Relaxed structures from a DFT study of gaseous Pb(OH); name: hydroxolead

They can include metastable forms and fragments. An ion may have rearranged or come apart. Learned potentials proposed many of the starting structures.

The neutral form of Pb(OH) (1 H, 1 O and 1 Pb atoms, doublet), relaxed in ωB97X-D3(BJ):
3
pbc="F F F"
Pb 0.729 0.335 -1.326
O -0.251 0.276 0.515
H -0.478 -0.611 0.811

The cation of Pb(OH) (1 H, 1 O and 1 Pb atoms, charge +1, singlet), relaxed in ωB97X-D3(BJ):
3
pbc="F F F"
Pb 0.562 0.487 -1.412
O 0.062 -0.079 0.411
H -0.624 -0.408 1.001

The anion of Pb(OH) (1 H, 1 O and 1 Pb atoms, charge -1, triplet), relaxed in ωB97X-D3(BJ):
3
pbc="F F F"
Pb 0.737 0.297 -1.381
O -0.269 0.308 0.58
H -0.469 -0.605 0.8
